Relaxed structures from a DFT study of CoCp2 adsorbed on bare monoclinic ZrO2(-111)

They can include metastable forms and reference structures, such as a clean host or a free molecule. Learned potentials proposed many of the starting structures, and made any amorphous part.

A slab (C10CoH10O72Zr36, net moment 1 μB), relaxed in r2SCAN+rVV10 with the first 36 atoms held:
129
Lattice="11.9703 0 0 -4.9808 11.1149 0 0 0 30" pbc="T T F"
O 8.003 3.232 5
O 2.352 6.937 5
O -3.298 10.642 5
O 10.682 0.442 5.446
O 5.032 4.147 5.446
O -0.619 7.852 5.446
O 4.436 0.532 5.537
O -1.214 4.237 5.537
O 5.106 7.942 5.537
O 8.232 0.659 5.926
Zr 9.528 2.347 5.899
O 2.582 4.364 5.926
Zr 3.877 6.052 5.899
O -3.069 8.069 5.926
Zr -1.773 9.757 5.899
O 1.8 2.027 6.142
O 8.12 5.732 6.142
O 2.47 9.437 6.142
Zr 3.832 2.599 6.155
Zr -1.819 6.304 6.155
Zr 4.501 10.009 6.155
Zr 6.307 0.128 6.431
Zr 0.589 0.353 6.428
Zr 0.657 3.833 6.431
Zr 6.909 4.058 6.428
Zr 6.976 7.538 6.431
Zr 1.258 7.763 6.428
O 5.876 2.143 6.948
O 0.226 5.848 6.948
O 6.546 9.553 6.948
O -0.562 2.257 7.149
O 5.758 5.962 7.149
O 0.108 9.667 7.149
O 8.593 3.098 7.498
O 2.943 6.803 7.498
O -2.708 10.508 7.498
O 3.775 2.964 8.138
O -1.877 6.664 8.136
O 4.446 10.361 8.139
O 6.695 0.213 8.509
O 1.043 3.918 8.512
O 7.363 7.626 8.51
O 0.244 0.302 8.738
O 6.562 4.008 8.737
O 0.911 7.714 8.737
Zr 5.537 2.07 9.048
Zr -0.109 5.777 9.06
Zr 6.213 9.474 9.05
O 4.247 0.475 9.186
O -1.397 4.174 9.21
O 4.919 7.882 9.208
Zr -0.275 2.289 9.285
Zr 6.045 5.997 9.285
Zr 0.39 9.701 9.287
Zr 8.618 3.607 9.514
Zr 2.964 7.302 9.522
Zr -2.683 11.022 9.515
O 9.736 1.718 9.591
O 4.096 5.426 9.608
O -1.558 9.139 9.613
Zr 8.451 0.129 9.752
Zr 2.794 3.839 9.764
Zr -2.845 7.535 9.762
O 1.783 1.897 10.074
O 8.1 5.596 10.073
O 2.45 9.296 10.074
O 7.293 1.976 10.296
O 1.653 5.686 10.297
O -4.002 9.389 10.302
O 4.559 2.937 10.671
O -1.109 6.646 10.657
O 5.241 10.355 10.672
O -0.266 2.755 11.31
O 6.082 6.522 11.304
O 0.43 10.263 11.296
O 8.905 3.63 11.648
O 3.263 7.34 11.675
O -2.396 11.062 11.658
O 8.12 0.052 11.853
O 2.457 3.769 11.87
O -3.175 7.466 11.877
Zr 2.109 9.252 12.344
Zr 1.433 1.846 12.379
Zr 7.684 2.061 12.374
Zr 7.758 5.542 12.372
Zr 2.033 5.782 12.417
Zr -3.609 9.484 12.381
O 0.862 7.601 12.517
Zr 4.514 3.31 12.649
O 6.547 3.873 12.647
O 0.229 0.17 12.693
Zr -1.144 6.996 12.667
Zr 5.182 10.711 12.653
O 0.081 5.233 12.758
O 5.768 1.543 12.922
Zr -1.194 3.555 12.887
Zr 5.148 7.259 12.897
O 6.434 8.951 12.895
Zr -0.516 10.973 12.898
O 9.547 1.66 13.284
O 3.955 5.345 13.257
O -1.75 9.101 13.293
O 3.308 1.759 13.371
O -2.356 5.427 13.359
O 3.977 9.164 13.365
O 0.339 2.688 13.809
O 6.667 6.37 13.808
O 1.009 10.062 13.796
H 2.846 6.79 15.245
C 1.804 6.515 15.314
H 0.761 8.502 15.282
C 0.699 7.433 15.43
H 1.873 4.294 15.619
C 1.307 5.213 15.583
C -0.497 6.674 15.599
H -1.49 7.075 15.745
C -0.106 5.318 15.793
H -0.762 4.488 16.011
Co 0.868 6.429 17.207
H 3.237 7.407 18.451
H 0.996 8.898 18.527
C 2.246 7.041 18.668
C 1.045 7.832 18.696
H 2.534 4.847 18.884
C 1.878 5.703 18.889
C -0.049 6.99 19.031
C 0.448 5.664 19.071
H -1.081 7.29 19.124
H -0.134 4.772 19.244

A slab (C10CoH10O72Zr36, net moment 1 μB), relaxed in r2SCAN+rVV10 with the first 36 atoms held:
129
Lattice="11.9703 0 0 -4.9808 11.1149 0 0 0 30" pbc="T T F"
O 8.003 3.232 5
O 2.352 6.937 5
O -3.298 10.642 5
O 10.682 0.442 5.446
O 5.032 4.147 5.446
O -0.619 7.852 5.446
O 4.436 0.532 5.537
O -1.214 4.237 5.537
O 5.106 7.942 5.537
O 8.232 0.659 5.926
Zr 9.528 2.347 5.899
O 2.582 4.364 5.926
Zr 3.877 6.052 5.899
O -3.069 8.069 5.926
Zr -1.773 9.757 5.899
O 1.8 2.027 6.142
O 8.12 5.732 6.142
O 2.47 9.437 6.142
Zr 3.832 2.599 6.155
Zr -1.819 6.304 6.155
Zr 4.501 10.009 6.155
Zr 6.307 0.128 6.431
Zr 0.589 0.353 6.428
Zr 0.657 3.833 6.431
Zr 6.909 4.058 6.428
Zr 6.976 7.538 6.431
Zr 1.258 7.763 6.428
O 5.876 2.143 6.948
O 0.226 5.848 6.948
O 6.546 9.553 6.948
O -0.562 2.257 7.149
O 5.758 5.962 7.149
O 0.108 9.667 7.149
O 8.593 3.098 7.498
O 2.943 6.803 7.498
O -2.708 10.508 7.498
O 3.773 2.959 8.138
O -1.877 6.658 8.134
O 4.444 10.358 8.138
O 6.694 0.213 8.51
O 1.045 3.919 8.512
O 7.359 7.627 8.51
O 0.243 0.302 8.736
O 6.56 4.01 8.738
O 0.911 7.711 8.737
Zr 5.541 2.07 9.043
Zr 6.211 9.476 9.049
Zr -0.102 5.772 9.051
O 4.252 0.471 9.2
O -1.393 4.175 9.214
O 4.918 7.881 9.218
Zr -0.276 2.287 9.29
Zr 6.041 5.999 9.3
Zr 0.391 9.699 9.287
Zr 8.618 3.61 9.515
Zr 2.964 7.301 9.525
Zr -2.682 11.021 9.518
O 9.736 1.72 9.592
O 4.09 5.426 9.609
O -1.56 9.134 9.605
Zr -2.855 7.537 9.749
Zr 8.451 0.13 9.751
Zr 2.792 3.835 9.767
O 1.782 1.892 10.073
O 8.1 5.597 10.069
O 2.449 9.295 10.072
O 7.297 1.983 10.292
O 1.649 5.686 10.307
O -4.003 9.392 10.298
O -1.099 6.651 10.646
O 4.56 2.937 10.659
O 5.244 10.362 10.665
O -0.267 2.749 11.318
O 6.079 6.513 11.323
O 0.42 10.215 11.309
O 8.912 3.641 11.655
O 3.243 7.353 11.69
O -2.393 11.054 11.661
O 8.115 0.053 11.845
O 2.442 3.748 11.868
O -3.182 7.462 11.855
Zr 1.438 1.841 12.39
Zr 7.691 2.061 12.372
Zr 7.755 5.545 12.381
Zr 2.051 5.767 12.427
Zr 2.111 9.244 12.352
Zr -3.613 9.476 12.379
Zr 4.523 3.289 12.632
Zr -1.145 6.999 12.623
O 0.869 7.578 12.623
Zr 5.187 10.717 12.644
O 0.234 0.167 12.697
O 6.56 3.861 12.671
O 0.081 5.228 12.799
O 5.775 1.518 12.893
Zr -1.189 3.552 12.896
Zr 5.137 7.249 12.939
O 6.436 8.946 12.903
Zr -0.511 10.953 12.911
O 4.011 5.313 13.131
O 9.55 1.657 13.284
O -1.75 9.075 13.283
O 3.985 9.194 13.349
O 3.316 1.745 13.379
O -2.341 5.457 13.376
O 0.346 2.693 13.821
O 6.682 6.37 13.825
O 1.012 10.047 13.813
H 0.854 5.725 15.142
H 2.004 8.186 15.102
C 1.899 5.947 15.297
C 2.498 7.252 15.339
C 3.881 7.102 15.701
C 2.858 5.038 15.831
H 4.589 7.909 15.825
H 2.695 3.981 15.982
C 4.085 5.743 16.045
H 5.017 5.312 16.376
Co 2.584 6.507 17.245
H 1.094 8.717 18.09
H -0.069 6.296 18.282
C 1.566 7.815 18.451
C 0.942 6.539 18.567
C 2.911 7.718 18.942
C 1.938 5.63 18.992
H 3.626 8.524 18.987
H 1.813 4.566 19.125
C 3.151 6.369 19.249
H 4.082 5.945 19.591

A slab (C10CoH10O72Zr36, net moment 1 μB), relaxed in r2SCAN+rVV10 with the first 36 atoms held:
129
Lattice="11.9703 0 0 -4.9808 11.1149 0 0 0 30" pbc="T T F"
O 8.003 3.232 5
O 2.352 6.937 5
O -3.298 10.642 5
O 10.682 0.442 5.446
O 5.032 4.147 5.446
O -0.619 7.852 5.446
O 4.436 0.532 5.537
O -1.214 4.237 5.537
O 5.106 7.942 5.537
O 8.232 0.659 5.926
Zr 9.528 2.347 5.899
O 2.582 4.364 5.926
Zr 3.877 6.052 5.899
O -3.069 8.069 5.926
Zr -1.773 9.757 5.899
O 1.8 2.027 6.142
O 8.12 5.732 6.142
O 2.47 9.437 6.142
Zr 3.832 2.599 6.155
Zr -1.819 6.304 6.155
Zr 4.501 10.009 6.155
Zr 6.307 0.128 6.431
Zr 0.589 0.353 6.428
Zr 0.657 3.833 6.431
Zr 6.909 4.058 6.428
Zr 6.976 7.538 6.431
Zr 1.258 7.763 6.428
O 5.876 2.143 6.948
O 0.226 5.848 6.948
O 6.546 9.553 6.948
O -0.562 2.257 7.149
O 5.758 5.962 7.149
O 0.108 9.667 7.149
O 8.593 3.098 7.498
O 2.943 6.803 7.498
O -2.708 10.508 7.498
O 3.776 2.951 8.139
O -1.875 6.669 8.138
O 4.443 10.369 8.137
O 6.694 0.216 8.51
O 1.044 3.918 8.509
O 7.362 7.624 8.513
O 0.241 0.304 8.737
O 6.563 4.006 8.738
O 0.912 7.713 8.737
Zr -0.113 5.774 9.048
Zr 5.543 2.063 9.05
Zr 6.21 9.482 9.06
O 4.249 0.472 9.207
O -1.403 4.18 9.187
O 4.923 7.879 9.211
Zr -0.28 2.291 9.286
Zr 6.045 5.994 9.285
Zr 0.395 9.702 9.286
Zr 8.618 3.612 9.515
Zr 2.967 7.312 9.515
Zr -2.687 11.007 9.521
O 9.742 1.729 9.612
O 4.085 5.423 9.591
O -1.554 9.131 9.607
Zr 8.457 0.124 9.764
Zr 2.801 3.833 9.751
Zr -2.856 7.544 9.764
O 1.78 1.886 10.074
O 8.103 5.601 10.073
O 2.45 9.301 10.074
O 7.299 1.978 10.302
O 1.643 5.681 10.295
O -3.997 9.391 10.298
O 4.571 2.945 10.672
O -1.092 6.642 10.671
O 5.213 10.352 10.66
O -0.242 2.847 11.297
O 6.053 6.459 11.31
O 0.432 10.228 11.304
O 3.255 7.334 11.648
O 8.903 3.653 11.657
O -2.388 11.045 11.674
O 8.126 0.057 11.879
O 2.469 3.756 11.852
O -3.194 7.472 11.869
Zr 1.439 1.841 12.343
Zr 7.69 2.075 12.38
Zr 7.753 5.549 12.378
Zr 2.033 5.766 12.374
Zr 2.107 9.247 12.372
Zr -3.618 9.485 12.415
O 0.196 0.188 12.529
Zr -1.137 7.013 12.649
O 0.896 7.577 12.647
Zr 4.512 3.301 12.653
O 6.547 3.875 12.691
Zr 5.176 10.7 12.673
O 6.401 8.936 12.76
O 5.763 1.542 12.896
Zr -1.186 3.561 12.899
O 0.117 5.247 12.92
Zr 5.125 7.258 12.887
Zr -0.503 10.965 12.897
O 9.548 1.695 13.294
O 3.895 5.364 13.284
O -1.696 9.05 13.255
O 3.306 1.754 13.365
O -2.342 5.462 13.371
O 3.962 9.132 13.359
O 0.341 2.653 13.796
O 6.657 6.39 13.809
O 1.014 10.074 13.809
H 0.336 1.055 15.288
H -2.785 10.187 15.339
C 0.146 0.001 15.436
C -3.858 10.062 15.372
C 7.437 8.842 15.648
C 5.84 10.521 15.556
H 7.874 7.857 15.711
H 4.907 11.057 15.669
C 6.041 9.129 15.782
H 5.268 8.402 15.982
Co 7.091 10.127 17.228
H 1.038 1.333 18.485
C 0.686 0.332 18.686
H -2.406 10.243 18.662
C -3.475 10.283 18.798
H 10.448 0.63 18.939
C 6.315 11.079 18.944
C 7.632 9.183 18.987
H 7.925 8.147 19.055
C 6.281 9.679 19.088
H 5.4 9.074 19.239

A slab (C10CoH10O72Zr36, net moment 1 μB), relaxed in r2SCAN+rVV10 with the first 36 atoms held:
129
Lattice="11.9703 0 0 -4.9808 11.1149 0 0 0 30" pbc="T T F"
O 8.003 3.232 5
O 2.352 6.937 5
O -3.298 10.642 5
O 10.682 0.442 5.446
O 5.032 4.147 5.446
O -0.619 7.852 5.446
O 4.436 0.532 5.537
O -1.214 4.237 5.537
O 5.106 7.942 5.537
O 8.232 0.659 5.926
Zr 9.528 2.347 5.899
O 2.582 4.364 5.926
Zr 3.877 6.052 5.899
O -3.069 8.069 5.926
Zr -1.773 9.757 5.899
O 1.8 2.027 6.142
O 8.12 5.732 6.142
O 2.47 9.437 6.142
Zr 3.832 2.599 6.155
Zr -1.819 6.304 6.155
Zr 4.501 10.009 6.155
Zr 6.307 0.128 6.431
Zr 0.589 0.353 6.428
Zr 0.657 3.833 6.431
Zr 6.909 4.058 6.428
Zr 6.976 7.538 6.431
Zr 1.258 7.763 6.428
O 5.876 2.143 6.948
O 0.226 5.848 6.948
O 6.546 9.553 6.948
O -0.562 2.257 7.149
O 5.758 5.962 7.149
O 0.108 9.667 7.149
O 8.593 3.098 7.498
O 2.943 6.803 7.498
O -2.708 10.508 7.498
O 3.776 2.951 8.139
O -1.875 6.669 8.138
O 4.443 10.369 8.137
O 6.693 0.216 8.51
O 1.044 3.918 8.509
O 7.362 7.623 8.513
O 0.241 0.304 8.737
O 6.563 4.007 8.738
O 0.912 7.713 8.737
Zr -0.113 5.774 9.048
Zr 5.543 2.063 9.05
Zr 6.21 9.482 9.06
O 4.249 0.472 9.208
O -1.404 4.18 9.187
O 4.922 7.879 9.211
Zr -0.28 2.291 9.286
Zr 6.044 5.994 9.285
Zr 0.395 9.702 9.286
Zr 8.618 3.612 9.515
Zr 2.967 7.312 9.515
Zr -2.687 11.007 9.521
O 9.742 1.729 9.612
O 4.085 5.423 9.59
O -1.554 9.131 9.607
Zr 8.456 0.125 9.764
Zr 2.801 3.833 9.751
Zr -2.857 7.544 9.764
O 1.78 1.886 10.074
O 8.103 5.601 10.073
O 2.45 9.301 10.074
O 7.299 1.979 10.302
O 1.643 5.681 10.295
O -3.997 9.391 10.297
O 4.571 2.945 10.672
O -1.092 6.642 10.671
O 5.212 10.352 10.659
O -0.241 2.849 11.297
O 6.053 6.458 11.31
O 0.431 10.227 11.304
O 3.254 7.334 11.648
O 8.903 3.653 11.657
O -2.388 11.045 11.674
O 8.125 0.056 11.878
O 2.469 3.756 11.853
O -3.194 7.473 11.869
Zr 1.439 1.842 12.344
Zr 7.691 2.074 12.381
Zr 7.753 5.55 12.379
Zr 2.033 5.766 12.374
Zr 2.107 9.247 12.372
Zr -3.618 9.486 12.415
O 0.194 0.189 12.526
Zr -1.137 7.014 12.649
O 0.896 7.578 12.647
Zr 4.512 3.301 12.653
O 6.548 3.875 12.692
Zr 5.176 10.7 12.671
O 6.401 8.936 12.758
O 5.763 1.541 12.895
Zr -1.186 3.562 12.898
O 0.116 5.248 12.92
Zr 5.125 7.258 12.886
Zr -0.503 10.964 12.897
O 9.549 1.693 13.294
O 3.896 5.364 13.284
O -1.697 9.05 13.257
O 3.306 1.754 13.365
O -2.343 5.463 13.371
O 3.962 9.131 13.358
O 0.34 2.654 13.796
O 6.658 6.392 13.809
O 1.015 10.075 13.809
H 0.206 1.081 15.29
H -2.796 10.345 15.307
C 0.08 0.017 15.436
C -3.856 10.144 15.352
C 7.526 8.879 15.619
C 5.82 10.453 15.57
H 8.028 7.925 15.67
H 4.853 10.921 15.695
C 6.116 9.075 15.781
H 5.398 8.294 15.985
Co 7.116 10.129 17.221
H 0.337 1.474 18.546
H -2.479 10.988 18.545
C 0.328 0.408 18.715
C -3.494 10.673 18.728
H -3.324 8.467 18.946
C -3.937 9.355 18.932
C 6.17 10.737 19.014
C 6.599 9.388 19.07
H 5.153 11.088 19.075
H 5.967 8.525 19.223
